Relaxed structures from a DFT study of Si on La's site next to interstitial H in La2O3 (P-3m1)

They can include metastable forms and reference structures, such as a clean host or a free molecule. Learned potentials proposed many of the starting structures, and made any amorphous part.

A periodic cell (HLa47O72Si, charge +2), relaxed in HSE06:
121
Lattice="0 13.5758 0 11.757 -6.7879 0 0 -6.7879 -12.2783" pbc="T T T"
Si 1.963 -5.634 -11.615
O 5.872 -7.912 -11.42
O 7.845 -4.532 -11.383
O 5.852 -1.158 -11.366
O 1.949 -1.105 -11.444
O 9.783 -1.148 -11.433
O 0.012 2.307 -11.36
O 3.923 2.265 -11.403
O 9.829 -7.945 -11.348
O 0.562 -4.833 -11.307
O 3.363 -4.837 -11.276
O 7.866 2.245 -11.349
O 2.03 -7.207 -11.151
La 7.831 -9.052 -10.751
La 3.937 4.493 -10.751
La 9.827 -5.655 -10.73
La 5.906 -5.649 -10.737
La 0.084 -2.322 -10.7
La 3.838 -2.311 -10.699
La 7.846 -2.258 -10.749
La 1.958 1.126 -10.746
La 5.887 1.109 -10.738
La 9.876 1.083 -10.685
La 0.011 4.625 -10.682
H 3.399 -6.588 -9.806
O 9.991 -10.311 -9.3
O 7.731 -6.76 -9.258
O 5.698 -3.52 -9.334
O 5.787 3.463 -9.275
O 1.984 3.623 -9.344
O 9.831 -3.369 -9.226
O 0.007 -0.033 -9.222
O 3.907 -0.022 -9.237
O 7.879 0.007 -9.222
O 4.058 -6.839 -9.139
O 1.992 -3.014 -9.103
O 11.433 -0.187 -9.081
La 9.841 -7.929 -7.716
La 7.792 -4.555 -7.696
La 3.882 -4.465 -7.696
La 11.693 -4.511 -7.702
La 1.956 -1.108 -7.691
La 5.856 -1.096 -7.709
La 9.761 -1.144 -7.675
La 7.883 2.227 -7.691
La 3.944 2.315 -7.712
La 5.922 5.643 -7.677
La 1.883 5.655 -7.701
La 0.005 9.021 -7.725
O 9.762 -5.673 -7.078
O 7.743 -2.314 -7.07
O 1.954 1.241 -7.092
O 5.895 1.163 -7.077
O 7.878 4.497 -7.102
O 1.963 7.916 -7.079
O 11.733 -9.073 -7.014
O 5.833 -5.654 -7.024
O 11.746 -2.295 -6.989
O 3.953 -2.241 -6.993
O 9.792 1.151 -6.974
O 3.903 4.567 -7.044
O 9.787 -7.926 -5.288
O 7.81 -4.536 -5.252
O 5.892 -1.095 -5.271
O 3.938 2.286 -5.271
O 1.934 5.666 -5.263
O 3.897 -4.521 -5.233
O 11.716 -4.543 -5.249
O 1.957 -1.1 -5.197
O 9.748 -1.146 -5.196
O 7.855 2.278 -5.232
O 5.922 5.649 -5.245
O 0.012 9.021 -5.238
La 1.955 1.181 -4.682
La 11.737 -9.074 -4.631
La 5.855 -5.657 -4.591
La 9.757 -5.681 -4.612
La 3.95 -2.253 -4.617
La 7.792 -2.279 -4.593
La 11.736 -2.255 -4.6
La 5.901 1.145 -4.615
La 9.808 1.121 -4.569
La 7.866 4.527 -4.588
La 3.912 4.564 -4.633
La 1.952 7.908 -4.594
O 11.728 -6.784 -3.051
O 5.845 -3.346 -3.071
O 3.956 0.028 -3.06
O 1.961 3.364 -3.099
O 3.916 6.744 -3.064
O 9.823 -3.458 -3.024
O 7.765 0.035 -3.007
O 5.833 3.368 -3.045
O 9.847 3.439 -3.032
O 0.006 6.722 -3.036
O 7.92 6.797 -3.041
O 1.941 10.228 -3.041
La 1.965 -1.182 -1.788
La 11.715 -4.525 -1.715
La 3.961 2.282 -1.726
La 1.948 5.644 -1.554
La 3.924 9.055 -1.552
La 7.873 -4.544 -1.51
La 5.871 -1.104 -1.55
La 9.821 -1.146 -1.509
La 7.843 2.252 -1.539
La 5.859 5.631 -1.52
La 9.821 5.667 -1.546
La 0.012 9.093 -1.509
O 1.967 1.098 -1.002
O 7.837 -2.265 -0.883
O 3.828 -2.234 -0.86
O 9.818 1.127 -0.879
O 7.833 4.522 -0.899
O 1.961 7.925 -0.909
O 5.886 7.91 -0.896
O 9.883 -5.609 -0.813
O 5.818 1.205 -0.83
O 0 4.42 -0.843
O 3.91 4.427 -0.846
O 0.127 11.388 -0.814

A periodic cell (HLa47O72Si), relaxed in HSE06:
121
Lattice="0 13.5758 0 11.757 -6.7879 0 0 -6.7879 -12.2783" pbc="T T T"
H 0 -6.408 -12.08
Si 0 -2.239 -11.661
O 5.925 -7.941 -11.363
O 3.957 -4.542 -11.437
O 7.871 -4.55 -11.363
O 5.833 -1.153 -11.363
O 3.887 2.238 -11.364
O 7.8 2.246 -11.437
O 0 2.337 -11.439
O 10.363 -8.223 -11.344
O 0 -3.842 -11.307
O 1.395 -1.436 -11.343
O 9.72 -1.11 -11.347
O 2.038 5.678 -11.347
La 1.905 -5.579 -10.783
La 9.852 1.209 -10.783
La 0.001 4.626 -10.784
La 7.943 -9.106 -10.697
La 5.884 -5.671 -10.747
La 9.892 -5.682 -10.696
La 3.816 -2.318 -10.696
La 7.802 -2.277 -10.717
La 1.866 1.106 -10.696
La 5.874 1.117 -10.747
La 3.956 4.51 -10.717
O 8.061 -6.908 -9.32
O 3.696 -0.121 -9.321
O 0 6.972 -9.262
O 3.943 -6.788 -9.192
O 5.831 -3.391 -9.226
O 9.796 -3.446 -9.211
O 7.815 0 -9.193
O 1.961 3.342 -9.211
O 5.926 3.397 -9.225
O 9.488 -10.356 -9.124
O 2.268 -3.568 -9.122
O 0.001 0.392 -9.135
La 0.001 9.077 -7.767
La 9.802 -7.929 -7.716
La 3.932 -4.532 -7.704
La 7.88 -4.525 -7.705
La 5.87 -1.164 -7.7
La 1.955 -1.141 -7.716
La 9.774 -1.091 -7.721
La 0.001 2.279 -7.693
La 3.879 2.263 -7.704
La 7.826 2.256 -7.704
La 5.888 5.624 -7.7
La 1.984 5.696 -7.721
O 5.96 -5.702 -7.074
O 0 -2.25 -7.08
O 7.84 -2.272 -7.067
O 5.798 1.085 -7.074
O 3.918 4.516 -7.067
O 0 4.607 -7.08
O 9.772 -5.676 -6.986
O 3.914 -2.232 -6.987
O 1.987 1.111 -6.986
O 9.819 1.13 -7.02
O 7.844 4.556 -6.987
O 1.939 7.918 -7.019
O 7.827 -4.521 -5.262
O 5.891 -1.137 -5.26
O 9.787 -1.118 -5.274
O 3.931 2.267 -5.262
O 1.971 5.67 -5.274
O 5.867 5.651 -5.26
O 0.001 9.086 -5.285
O 9.817 -7.931 -5.21
O 3.949 -4.532 -5.219
O 1.941 -1.144 -5.21
O 0.001 2.27 -5.212
O 7.808 2.256 -5.219
La 0 4.539 -4.654
La 5.899 -5.68 -4.612
La 9.774 -5.655 -4.597
La 0 -2.275 -4.589
La 3.925 -2.252 -4.576
La 7.844 -2.27 -4.622
La 1.984 1.133 -4.598
La 5.859 1.108 -4.612
La 9.806 1.159 -4.637
La 3.914 4.518 -4.622
La 7.833 4.536 -4.577
La 1.952 7.947 -4.637
O 9.744 -3.329 -3.13
O 3.964 0.005 -3.098
O 2.014 3.459 -3.129
O 0 6.783 -3.108
O 7.794 6.793 -3.097
O 5.916 -3.348 -3.026
O 7.89 -0.045 -3.047
O 0 0.059 -2.991
O 9.817 3.33 -3.033
O 5.842 3.44 -3.025
O 3.868 6.742 -3.047
O 1.941 10.118 -3.033
La 9.758 -1.12 -1.734
La 2 5.667 -1.734
La 7.772 -4.479 -1.574
La 0 2.114 -1.601
La 3.985 2.309 -1.574
La 0.001 9.044 -1.554
La 1.947 -1.081 -1.486
La 5.898 -1.142 -1.524
La 7.888 2.257 -1.522
La 5.86 5.646 -1.524
La 9.811 5.707 -1.486
La 3.87 9.045 -1.522
O 0 4.493 -1.056
O 9.71 -5.564 -0.959
O 2.047 1.224 -0.959
O 3.917 -2.262 -0.887
O 5.921 1.124 -0.898
O 7.841 4.526 -0.886
O 5.836 7.912 -0.898
O 0.001 11.309 -0.907
O 7.924 -2.203 -0.831
O 9.81 1.035 -0.843
O 3.834 4.585 -0.83
O 1.948 7.822 -0.843

A periodic cell (HLa47O72Si, charge -2), relaxed in HSE06:
121
Lattice="0 13.5758 0 11.757 -6.7879 0 0 -6.7879 -12.2783" pbc="T T T"
H 5.655 -3.565 -12.058
O 11.63 -11.228 -11.487
O 1.992 -1.075 -11.453
O 5.954 -7.985 -11.411
O 9.735 -1.186 -11.4
O 3.935 2.244 -11.43
O 7.852 2.222 -11.357
O 0.026 2.329 -11.399
O 9.845 -7.917 -11.348
O 2.207 -7.448 -11.31
O 3.58 -5.048 -11.33
O 7.944 -4.571 -11.349
O 5.778 -1.094 -11.335
La 5.934 -5.66 -10.799
La 3.876 -2.426 -10.789
La 0.094 -2.299 -10.757
La 7.737 -2.309 -10.781
La 7.897 -9.084 -10.735
La 9.892 -5.643 -10.71
La 5.87 1.125 -10.708
La 9.871 1.092 -10.745
La 1.969 1.151 -10.743
La 3.987 4.485 -10.741
La 0 4.617 -10.673
Si 2.678 -6.109 -10.338
O 4.046 -6.872 -9.436
O 1.964 3.547 -9.335
O 9.815 -10.197 -9.161
O 7.803 -6.804 -9.173
O 5.74 -3.462 -9.23
O 9.855 -3.411 -9.194
O 0.052 0.113 -9.208
O 5.829 3.399 -9.226
O 2.063 -2.93 -9.142
O 11.395 -0.248 -9.129
O 7.744 -0.019 -9.135
O 3.899 0.141 -9.126
La 0.017 9.064 -7.771
La 9.786 -7.952 -7.714
La 7.797 -4.586 -7.696
La 11.721 -4.517 -7.661
La 3.852 -4.427 -7.708
La 9.753 -1.155 -7.698
La 5.875 -1.101 -7.695
La 1.978 -1.042 -7.685
La 7.86 2.234 -7.675
La 3.919 2.285 -7.651
La 5.879 5.641 -7.706
La 1.865 5.739 -7.736
O 5.791 -5.67 -7.061
O 7.775 -2.346 -7.063
O 0.005 -2.247 -7.06
O 7.805 4.5 -7.058
O 3.853 4.589 -7.076
O 9.777 -5.679 -7.041
O 3.932 -2.218 -6.971
O 5.875 1.156 -6.987
O 9.814 1.158 -7.024
O 1.953 1.264 -7.002
O 0.012 4.515 -7.001
O 1.94 7.997 -6.976
O 9.738 -7.964 -5.328
O 7.796 -4.576 -5.27
O 5.939 -1.137 -5.275
O 11.737 2.298 -5.278
O 5.869 5.637 -5.266
O 1.92 5.765 -5.325
O 3.913 -4.49 -5.212
O 11.72 -4.538 -5.197
O 9.753 -1.13 -5.247
O 1.969 -1.033 -5.178
O 3.926 2.284 -5.17
O 7.855 2.267 -5.212
La 11.75 -9 -4.616
La 5.841 -5.682 -4.598
La 9.776 -5.714 -4.577
La 7.849 -2.311 -4.608
La 3.933 -2.206 -4.582
La 5.892 1.1 -4.56
La 9.824 1.129 -4.592
La 0.013 4.549 -4.593
La 7.815 4.534 -4.588
La 3.817 4.582 -4.617
La 1.922 7.983 -4.601
La 1.934 1.221 -4.478
O 1.91 3.696 -3.297
O 11.512 -6.937 -3.173
O 9.763 -3.435 -3.058
O 4.174 -0.144 -3.106
O 11.73 0.061 -3.11
O 7.836 6.741 -3.112
O 3.918 6.769 -3.08
O 1.925 10.279 -3.061
O 5.909 -3.424 -3.037
O 7.88 -0.04 -3.04
O 5.888 3.346 -2.963
O 9.846 3.435 -3.003
O 1.97 1.197 -1.831
La 5.93 -1.215 -1.572
La 2.02 -1.084 -1.588
La 9.815 5.63 -1.558
La 1.933 5.708 -1.604
La 3.942 9.035 -1.567
La 7.841 -4.576 -1.542
La 11.7 -4.488 -1.523
La 9.795 -1.102 -1.547
La 4.046 2.223 -1.521
La 7.826 2.269 -1.505
La 5.818 5.555 -1.489
La 0.008 9.139 -1.536
O 9.785 -5.702 -0.909
O 3.898 -2.283 -0.874
O 7.912 -2.321 -0.871
O 5.946 0.991 -0.912
O 9.837 1.15 -0.886
O 3.773 4.457 -0.936
O 7.833 4.54 -0.892
O 0.009 4.57 -0.944
O 5.877 7.869 -0.906
O 1.954 7.983 -0.938
O 0.121 11.426 -0.79

A periodic cell (HLa47O72Si, charge +2), relaxed in DD-r2SCAN (22.5% exact exchange):
121
Lattice="0 13.59 0 11.7693 -6.795 0 0 -6.795 -12.2225" pbc="T T T"
Si 1.956 -5.654 -11.566
O 5.875 -7.919 -11.358
O 1.955 -1.114 -11.388
O 9.796 -1.145 -11.38
O 9.843 -7.953 -11.295
O 0.563 -4.852 -11.253
O 7.853 -4.538 -11.327
O 5.855 -1.16 -11.308
O 7.877 2.244 -11.295
O 0.012 2.308 -11.306
O 3.927 2.272 -11.342
O 2.005 -7.238 -11.152
O 3.354 -4.884 -11.188
La 7.844 -9.065 -10.691
La 5.917 -5.655 -10.685
La 9.837 -5.663 -10.676
La 0.082 -2.325 -10.651
La 7.854 -2.259 -10.69
La 1.96 1.124 -10.688
La 5.893 1.111 -10.681
La 3.934 4.505 -10.699
La 3.843 -2.317 -10.645
La 9.89 1.086 -10.64
La 0.011 4.627 -10.64
H 3.436 -6.529 -9.765
O 9.985 -10.307 -9.261
O 5.719 -3.513 -9.287
O 1.981 3.608 -9.296
O 7.753 -6.771 -9.218
O 9.837 -3.369 -9.188
O 0.015 -0.036 -9.187
O 3.904 -0.03 -9.197
O 7.892 0.002 -9.185
O 5.807 3.461 -9.229
O 4.052 -6.855 -9.098
O 1.986 -3.04 -9.052
O 11.471 -0.18 -9.035
La 9.849 -7.938 -7.69
La 7.805 -4.556 -7.671
La 3.885 -4.47 -7.664
La 11.713 -4.512 -7.678
La 1.958 -1.11 -7.656
La 5.863 -1.105 -7.682
La 7.891 2.232 -7.671
La 3.946 2.317 -7.686
La 1.881 5.669 -7.678
La 0.018 9.031 -7.703
La 9.773 -1.141 -7.643
La 5.929 5.648 -7.649
O 9.779 -5.677 -7.055
O 1.957 1.239 -7.062
O 5.899 1.159 -7.057
O 7.886 4.503 -7.073
O 11.744 -9.081 -6.986
O 5.842 -5.66 -7.002
O 7.757 -2.314 -7.041
O 11.759 -2.297 -6.962
O 3.957 -2.245 -6.964
O 9.805 1.156 -6.954
O 3.906 4.572 -7.024
O 1.97 7.926 -7.042
O 9.797 -7.933 -5.257
O 3.907 -4.526 -5.201
O 7.822 -4.542 -5.228
O 11.732 -4.546 -5.218
O 1.96 -1.104 -5.169
O 5.899 -1.1 -5.242
O 9.762 -1.143 -5.172
O 3.944 2.288 -5.242
O 7.861 2.278 -5.212
O 1.937 5.675 -5.237
O 5.925 5.655 -5.223
O 0.015 9.033 -5.214
La 1.958 1.178 -4.653
La 11.75 -9.082 -4.605
La 5.868 -5.664 -4.565
La 9.77 -5.685 -4.593
La 3.953 -2.256 -4.586
La 7.808 -2.281 -4.565
La 11.751 -2.255 -4.576
La 5.909 1.142 -4.598
La 7.87 4.529 -4.564
La 3.915 4.569 -4.613
La 1.955 7.92 -4.564
La 9.82 1.128 -4.549
O 1.968 3.377 -3.087
O 11.747 -6.789 -3.04
O 5.861 -3.356 -3.047
O 9.823 -3.449 -3.018
O 3.957 0.026 -3.048
O 7.78 0.028 -2.996
O 5.85 3.376 -3.036
O 9.847 3.434 -3.024
O 0.008 6.74 -3.02
O 3.923 6.744 -3.042
O 7.912 6.805 -3.028
O 1.949 10.23 -3.029
La 1.964 -1.177 -1.766
La 11.727 -4.528 -1.717
La 3.969 2.282 -1.732
La 1.955 5.646 -1.553
La 7.874 -4.546 -1.512
La 5.88 -1.108 -1.546
La 9.828 -1.146 -1.513
La 7.854 2.258 -1.541
La 5.866 5.638 -1.519
La 9.827 5.673 -1.548
La 0.013 9.092 -1.513
La 3.928 9.062 -1.549
O 1.973 1.117 -1.001
O 7.844 -2.267 -0.879
O 3.834 -2.236 -0.86
O 9.826 1.128 -0.88
O 7.843 4.528 -0.898
O 1.966 7.929 -0.906
O 5.89 7.917 -0.891
O 9.894 -5.614 -0.821
O 5.824 1.206 -0.83
O 0 4.422 -0.847
O 3.916 4.418 -0.837
O 0.116 11.393 -0.826

A periodic cell (HLa47O72Si), relaxed in DD-r2SCAN (22.5% exact exchange):
121
Lattice="0 13.59 0 11.7693 -6.795 0 0 -6.795 -12.2225" pbc="T T T"
H 0 -6.408 -12.026
Si 0 -2.234 -11.597
O 3.956 -4.536 -11.382
O 0 2.332 -11.383
O 7.813 2.259 -11.382
O 10.379 -8.228 -11.282
O 5.932 -7.945 -11.304
O 7.881 -4.55 -11.306
O 1.39 -1.433 -11.282
O 5.837 -1.15 -11.304
O 9.731 -1.108 -11.29
O 3.888 2.245 -11.306
O 2.038 5.687 -11.291
O 0 -3.832 -11.246
La 5.887 -5.669 -10.687
La 1.908 -5.582 -10.73
La 7.813 -2.274 -10.662
La 5.882 1.126 -10.687
La 9.861 1.213 -10.73
La 3.956 4.521 -10.662
La 0 4.627 -10.722
La 7.951 -9.108 -10.647
La 9.898 -5.687 -10.647
La 3.818 -2.313 -10.647
La 1.871 1.108 -10.647
O 8.048 -6.898 -9.273
O 3.721 -0.103 -9.273
O 3.936 -6.776 -9.161
O 5.831 -3.394 -9.187
O 9.818 -3.443 -9.176
O 7.833 0.019 -9.161
O 1.951 3.352 -9.176
O 5.938 3.401 -9.187
O 0 6.964 -9.21
O 9.52 -10.353 -9.073
O 2.249 -3.558 -9.073
O 0 0.369 -9.078
La 9.822 -7.934 -7.691
La 3.932 -4.532 -7.671
La 7.884 -4.529 -7.678
La 5.868 -1.158 -7.675
La 1.947 -1.139 -7.691
La 9.789 -1.086 -7.694
La 0 2.285 -7.659
La 3.885 2.266 -7.678
La 7.837 2.263 -7.671
La 5.901 5.637 -7.675
La 1.98 5.709 -7.694
La 0 9.102 -7.742
O 5.961 -5.702 -7.046
O 9.779 -5.676 -6.96
O 7.846 -2.268 -7.049
O 0 -2.248 -7.037
O 3.916 -2.228 -6.963
O 1.99 1.119 -6.96
O 5.808 1.093 -7.046
O 9.831 1.135 -6.99
O 3.923 4.527 -7.049
O 0 4.613 -7.046
O 7.853 4.567 -6.963
O 1.938 7.93 -6.99
O 0 9.101 -5.251
O 9.826 -7.933 -5.186
O 3.95 -4.53 -5.193
O 7.833 -4.519 -5.233
O 1.943 -1.138 -5.186
O 5.895 -1.133 -5.236
O 9.795 -1.116 -5.241
O 0 2.274 -5.184
O 3.936 2.276 -5.233
O 7.819 2.265 -5.193
O 1.974 5.679 -5.241
O 5.874 5.662 -5.236
La 5.9 -5.68 -4.584
La 9.784 -5.658 -4.571
La 0 -2.266 -4.557
La 7.847 -2.265 -4.604
La 3.926 -2.249 -4.551
La 1.985 1.137 -4.571
La 5.87 1.115 -4.584
La 9.817 1.165 -4.612
La 0 4.544 -4.625
La 3.922 4.53 -4.603
La 7.843 4.546 -4.551
La 1.952 7.96 -4.612
O 9.768 -3.334 -3.108
O 3.966 0.008 -3.077
O 2.001 3.461 -3.108
O 0 6.795 -3.09
O 7.803 6.803 -3.077
O 5.913 -3.35 -3.015
O 7.884 -0.034 -3.037
O 0 0.054 -2.987
O 9.822 3.348 -3.017
O 5.856 3.445 -3.015
O 3.885 6.761 -3.037
O 1.947 10.143 -3.017
La 9.771 -1.118 -1.731
La 1.998 5.677 -1.73
La 7.784 -4.481 -1.573
La 0 2.13 -1.6
La 3.985 2.314 -1.573
La 0 9.057 -1.553
La 1.948 -1.08 -1.485
La 5.901 -1.135 -1.522
La 7.89 2.266 -1.522
La 5.868 5.66 -1.522
La 9.821 5.715 -1.485
La 3.879 9.061 -1.522
O 9.721 -5.565 -0.961
O 2.048 1.23 -0.961
O 0 4.508 -1.041
O 3.922 -2.26 -0.883
O 5.923 1.132 -0.895
O 7.847 4.535 -0.883
O 5.846 7.927 -0.895
O 0 11.32 -0.906
O 7.934 -2.197 -0.832
O 9.818 1.039 -0.845
O 3.835 4.598 -0.832
O 1.951 7.834 -0.845

A periodic cell (HLa47O72Si, charge -2), relaxed in DD-r2SCAN (22.5% exact exchange):
121
Lattice="0 13.59 0 11.7693 -6.795 0 0 -6.795 -12.2225" pbc="T T T"
H 5.662 -3.578 -12.004
O 11.652 -11.254 -11.422
O 5.96 -7.997 -11.354
O 1.999 -1.089 -11.395
O 3.944 2.236 -11.369
O 9.859 -7.933 -11.298
O 3.585 -5.067 -11.268
O 7.957 -4.584 -11.296
O 9.759 -1.196 -11.349
O 5.797 -1.103 -11.28
O 7.864 2.218 -11.306
O 0.031 2.322 -11.335
O 2.213 -7.463 -11.246
La 7.91 -9.099 -10.681
La 5.947 -5.671 -10.746
La 9.901 -5.661 -10.655
La 3.887 -2.426 -10.733
La 0.094 -2.311 -10.699
La 7.761 -2.317 -10.722
La 1.977 1.138 -10.686
La 5.885 1.116 -10.655
La 9.882 1.086 -10.688
La 3.997 4.479 -10.687
La 0.01 4.616 -10.622
Si 2.686 -6.125 -10.288
O 4.046 -6.882 -9.385
O 1.976 3.526 -9.28
O 5.766 -3.468 -9.18
O 9.858 -3.413 -9.153
O 0.054 0.084 -9.163
O 5.846 3.396 -9.186
O 9.825 -10.214 -9.133
O 7.821 -6.817 -9.145
O 2.063 -2.961 -9.091
O 11.423 -0.248 -9.078
O 7.776 -0.034 -9.108
O 3.907 0.099 -9.098
La 0.043 9.048 -7.762
La 9.811 -7.969 -7.687
La 7.814 -4.593 -7.669
La 3.86 -4.451 -7.678
La 9.768 -1.164 -7.663
La 5.882 -1.12 -7.668
La 7.877 2.23 -7.651
La 5.893 5.639 -7.678
La 1.877 5.734 -7.7
La 11.746 -4.529 -7.634
La 1.984 -1.06 -7.65
La 3.928 2.28 -7.623
O 5.808 -5.685 -7.035
O 9.797 -5.691 -7.018
O 7.788 -2.353 -7.028
O 0.009 -2.27 -7.034
O 5.888 1.145 -6.973
O 1.963 1.25 -6.976
O 9.834 1.154 -7.002
O 0.018 4.509 -6.97
O 7.824 4.499 -7.033
O 3.868 4.581 -7.047
O 3.943 -2.237 -6.942
O 1.954 7.986 -6.932
O 9.761 -7.978 -5.297
O 11.762 2.285 -5.251
O 1.932 5.749 -5.284
O 7.815 -4.588 -5.241
O 11.743 -4.554 -5.174
O 3.926 -4.509 -5.184
O 1.976 -1.052 -5.154
O 5.946 -1.147 -5.245
O 9.773 -1.139 -5.214
O 3.938 2.274 -5.154
O 7.868 2.261 -5.193
O 5.883 5.634 -5.242
La 5.857 -5.697 -4.572
La 9.796 -5.724 -4.555
La 7.862 -2.319 -4.579
La 0 -2.235 -4.596
La 3.944 -2.225 -4.555
La 9.842 1.127 -4.571
La 0.018 4.538 -4.563
La 7.831 4.528 -4.564
La 3.84 4.569 -4.586
La 1.934 7.977 -4.566
La 5.905 1.094 -4.539
La 1.946 1.205 -4.45
O 1.925 3.66 -3.264
O 11.557 -6.942 -3.149
O 9.783 -3.442 -3.051
O 4.16 -0.138 -3.092
O 11.749 0.05 -3.086
O 7.846 6.742 -3.092
O 3.935 6.768 -3.061
O 5.916 -3.435 -3.029
O 7.887 -0.041 -3.031
O 5.896 3.352 -2.972
O 9.86 3.424 -3.001
O 1.938 10.266 -3.049
O 1.98 1.187 -1.792
La 5.939 -1.221 -1.569
La 2.026 -1.089 -1.585
La 9.832 5.629 -1.556
La 1.94 5.702 -1.599
La 3.949 9.035 -1.566
La 7.855 -4.589 -1.541
La 11.725 -4.507 -1.518
La 9.813 -1.113 -1.547
La 4.045 2.22 -1.517
La 7.84 2.261 -1.507
La 5.834 5.557 -1.489
La 0.014 9.134 -1.531
O 9.799 -5.717 -0.911
O 3.907 -2.294 -0.873
O 7.921 -2.329 -0.876
O 5.955 0.986 -0.918
O 9.851 1.144 -0.886
O 3.785 4.46 -0.934
O 7.852 4.535 -0.897
O 0.013 4.563 -0.942
O 5.888 7.872 -0.904
O 1.961 7.98 -0.933
O 0.127 11.423 -0.79

A periodic cell (HLa47O72Si, charge +2), relaxed in r2SCAN:
121
Lattice="0 13.632 0 11.8057 -6.816 0 0 -6.816 -12.2535" pbc="T T T"
Si 1.963 -5.668 -11.585
O 5.892 -7.943 -11.389
O 7.877 -4.552 -11.357
O 1.96 -1.119 -11.416
O 9.828 -1.148 -11.408
O 3.94 2.278 -11.371
O 9.873 -7.978 -11.325
O 0.562 -4.863 -11.27
O 5.874 -1.163 -11.338
O 0.011 2.315 -11.335
O 7.901 2.251 -11.324
O 2.016 -7.259 -11.16
O 3.369 -4.89 -11.213
La 7.867 -9.092 -10.718
La 5.933 -5.671 -10.711
La 9.867 -5.68 -10.703
La 0.082 -2.333 -10.677
La 3.857 -2.324 -10.672
La 7.879 -2.266 -10.716
La 1.966 1.128 -10.713
La 5.912 1.114 -10.708
La 9.92 1.091 -10.665
La 3.946 4.518 -10.726
La 0.013 4.641 -10.665
H 3.438 -6.563 -9.789
O 10.014 -10.339 -9.285
O 5.739 -3.522 -9.311
O 5.825 3.473 -9.253
O 1.987 3.617 -9.321
O 7.775 -6.793 -9.243
O 9.867 -3.378 -9.211
O 0.015 -0.036 -9.21
O 3.916 -0.03 -9.221
O 7.917 0.001 -9.208
O 4.067 -6.875 -9.116
O 1.994 -3.048 -9.074
O 11.505 -0.18 -9.055
La 9.88 -7.963 -7.713
La 7.828 -4.57 -7.693
La 3.897 -4.486 -7.688
La 11.749 -4.527 -7.7
La 1.964 -1.113 -7.678
La 5.882 -1.108 -7.704
La 9.803 -1.146 -7.665
La 7.916 2.24 -7.692
La 3.959 2.324 -7.708
La 1.889 5.686 -7.701
La 5.947 5.666 -7.67
La 0.017 9.058 -7.727
O 9.808 -5.695 -7.074
O 7.781 -2.321 -7.057
O 1.963 1.243 -7.08
O 5.918 1.164 -7.075
O 7.911 4.517 -7.09
O 1.975 7.95 -7.062
O 11.78 -9.11 -7.005
O 5.86 -5.677 -7.019
O 3.97 -2.253 -6.982
O 11.796 -2.305 -6.981
O 9.836 1.16 -6.971
O 3.918 4.585 -7.04
O 9.828 -7.957 -5.272
O 5.916 -1.103 -5.256
O 3.957 2.295 -5.256
O 1.943 5.692 -5.251
O 7.845 -4.556 -5.242
O 11.767 -4.56 -5.232
O 3.918 -4.541 -5.217
O 1.966 -1.107 -5.181
O 9.792 -1.146 -5.183
O 7.887 2.286 -5.225
O 5.944 5.673 -5.235
O 0.015 9.06 -5.229
La 1.965 1.183 -4.665
La 11.786 -9.112 -4.617
La 5.885 -5.681 -4.576
La 9.799 -5.703 -4.604
La 3.966 -2.265 -4.597
La 7.831 -2.288 -4.575
La 11.788 -2.262 -4.587
La 5.928 1.146 -4.608
La 9.851 1.131 -4.559
La 7.896 4.544 -4.574
La 3.927 4.583 -4.623
La 1.961 7.943 -4.575
O 5.877 -3.366 -3.058
O 3.97 0.028 -3.054
O 1.973 3.386 -3.095
O 3.933 6.766 -3.052
O 11.782 -6.809 -3.045
O 9.852 -3.461 -3.025
O 7.802 0.029 -3.002
O 5.869 3.387 -3.042
O 9.88 3.446 -3.032
O 0.01 6.76 -3.029
O 7.94 6.825 -3.036
O 1.954 10.259 -3.036
La 1.971 -1.18 -1.777
La 11.764 -4.543 -1.723
La 3.979 2.289 -1.736
La 5.897 -1.11 -1.553
La 1.96 5.664 -1.56
La 9.859 5.691 -1.554
La 3.939 9.09 -1.556
La 7.9 -4.561 -1.518
La 9.858 -1.15 -1.519
La 7.878 2.264 -1.547
La 5.885 5.654 -1.526
La 0.014 9.122 -1.518
O 1.978 1.117 -1
O 7.868 -2.273 -0.882
O 3.845 -2.243 -0.863
O 9.857 1.131 -0.884
O 7.868 4.542 -0.901
O 5.909 7.942 -0.895
O 1.971 7.953 -0.907
O 9.924 -5.631 -0.823
O 5.841 1.21 -0.833
O -0.001 4.436 -0.85
O 3.928 4.434 -0.842
O 0.12 11.43 -0.827
